Relaxed structures: R-3m Ba2PCl(0001) on P63/mmc BaAgSb(11-20)

4 cells of Ba2PCl(0001) on 1 of BaAgSb(11-20), with [01-10] along [1-100]; the film is strained by +4.3% and −0.9% in the plane and −1.3% along its normal. The learned potential PET-MAD placed the film on the substrate, for up to three pairs of terminations. DFT then relaxed up to 6 Å on each side of the interface, with the rest of the substrate held and the rest of the film rigid, and the same atoms of each slab alone.

The interface (20 Ag, 44 Ba, 12 Cl, 12 P and 20 Sb atoms), relaxed in r2SCAN+rVV10:
108
Lattice="8.3902 0 0 0 9.2083 0 0 0 60.48" pbc="T T F"
Sb 6.798 2.305 7.527
Sb 1.597 6.904 7.526
Ba 4.194 4.605 7.706
Ba 4.199 9.206 7.7
Ag 1.056 2.3 7.964
Ag 7.335 6.891 7.961
Sb 2.853 2.299 10.044
Sb 5.541 6.906 10.043
Ag 5.689 2.302 10.055
Ba 0 4.602 10.067
Ag 2.705 6.908 10.058
Ba 8.387 9.206 10.058
Ba 4.195 0 12.49
Ag 1.398 2.302 12.49
Sb 6.992 2.302 12.49
Ba 4.195 4.604 12.49
Sb 1.398 6.906 12.49
Ag 6.992 6.906 12.49
Ba 0 0 14.912
Sb 2.797 2.302 14.912
Ag 5.593 2.302 14.912
Ba 0 4.604 14.912
Ag 2.797 6.906 14.912
Sb 5.593 6.906 14.912
Ba 4.195 0 17.334
Ag 1.398 2.302 17.334
Sb 6.992 2.302 17.334
Ba 4.195 4.604 17.334
Sb 1.398 6.906 17.334
Ag 6.992 6.906 17.334
Ba 0 0 19.756
Sb 2.797 2.302 19.756
Ag 5.593 2.302 19.756
Ba 0 4.604 19.756
Ag 2.797 6.906 19.756
Sb 5.593 6.906 19.756
Ba 4.195 0 22.178
Ag 1.398 2.302 22.178
Sb 6.992 2.302 22.178
Ba 4.195 4.604 22.178
Sb 1.398 6.906 22.178
Ag 6.992 6.906 22.178
Ba 0 0 24.601
Sb 2.797 2.302 24.601
Ag 5.593 2.302 24.601
Ba 0 4.604 24.601
Ag 2.797 6.906 24.601
Sb 5.593 6.906 24.601
Ag 1.467 2.303 27.024
Sb 7.035 2.303 26.977
Sb 1.319 6.908 26.975
Ba 4.204 0.015 27.058
Ba 4.203 4.59 27.053
Ag 6.845 6.908 27.143
Ag 3.015 6.902 29.136
Ag 5.4 2.307 29.219
Ba 0.051 0.008 29.287
Ba 0.048 4.6 29.285
Sb 2.724 2.307 29.507
Sb 5.624 6.908 29.741
Cl 7.418 2.304 31.148
Cl 0.609 6.907 31.314
Ba 2.951 2.303 33.066
Ba 3.084 6.907 33.102
Ba 7.123 4.703 33.173
Ba 7.122 9.114 33.172
P 1.557 4.614 34.721
P 1.557 9.2 34.719
P 5.716 2.304 34.778
P 5.74 6.908 34.912
Ba 0.106 2.303 36.392
Ba 4.296 0.027 36.465
Ba 4.297 4.581 36.466
Ba 0.17 6.908 36.464
Cl 7.103 0.002 38.434
Cl 2.908 2.304 38.434
Cl 7.103 4.606 38.434
Cl 2.908 6.909 38.434
Ba 1.525 0.004 40.447
Ba 5.72 2.306 40.447
Ba 1.525 4.608 40.447
Ba 5.72 6.91 40.447
P 4.307 0.004 42.106
P 0.112 2.306 42.106
P 4.307 4.608 42.106
P 0.112 6.91 42.106
Ba 7.085 0.003 43.762
Ba 2.889 2.305 43.762
Ba 7.085 4.607 43.762
Ba 2.889 6.909 43.762
Cl 1.509 0.002 45.78
Cl 5.704 2.304 45.78
Cl 1.509 4.607 45.78
Cl 5.704 6.909 45.78
Ba 4.366 0.003 47.824
Ba 4.366 4.607 47.824
Ba 0.05 2.303 47.862
Ba 0.05 6.907 47.862
P 2.867 2.305 49.402
P 2.867 6.909 49.402
P 7.091 0.003 49.575
P 7.091 4.607 49.575
Ba 1.603 0.001 51.076
Ba 1.603 4.606 51.076
Ba 5.492 2.304 51.23
Ba 5.492 6.908 51.23
Cl 4.122 0.004 52.902
Cl 4.122 4.609 52.902

The strained slab of R-3m Ba2PCl(0001) alone (24 Ba, 12 Cl and 12 P atoms), relaxed in r2SCAN+rVV10:
48
Lattice="8.3902 0 0 0 9.2083 0 0 0 35.84" pbc="T T F"
Cl 0.288 2.303 7.174
Cl 0.287 6.909 7.174
Ba 7.305 0.002 8.819
Ba 7.306 4.605 8.818
Ba 2.811 2.304 8.981
Ba 2.809 6.909 8.979
P 5.71 2.305 10.485
P 5.71 6.909 10.484
P 1.541 0.003 10.655
P 1.541 4.607 10.654
Ba 4.349 0.001 12.205
Ba 4.349 4.606 12.204
Ba 0.049 2.305 12.252
Ba 0.048 6.908 12.251
Cl 7.092 0.005 14.254
Cl 2.897 2.307 14.254
Cl 7.092 4.609 14.254
Cl 2.897 6.911 14.254
Ba 1.515 0.006 16.267
Ba 5.71 2.308 16.267
Ba 1.515 4.611 16.267
Ba 5.71 6.913 16.267
P 4.297 0.006 17.926
P 0.102 2.308 17.926
P 4.297 4.611 17.926
P 0.102 6.913 17.926
Ba 7.074 0.006 19.582
Ba 2.879 2.308 19.582
Ba 7.074 4.61 19.582
Ba 2.879 6.912 19.582
Cl 1.499 0.005 21.6
Cl 5.694 2.307 21.6
Cl 1.499 4.609 21.6
Cl 5.694 6.911 21.6
Ba 4.356 0.006 23.644
Ba 4.356 4.61 23.644
Ba 0.04 2.305 23.682
Ba 0.04 6.91 23.682
P 2.857 2.308 25.222
P 2.857 6.912 25.222
P 7.08 0.006 25.395
P 7.08 4.61 25.395
Ba 1.593 0.004 26.896
Ba 1.593 4.608 26.896
Ba 5.481 2.307 27.05
Ba 5.481 6.911 27.05
Cl 4.112 0.007 28.721
Cl 4.112 4.611 28.721
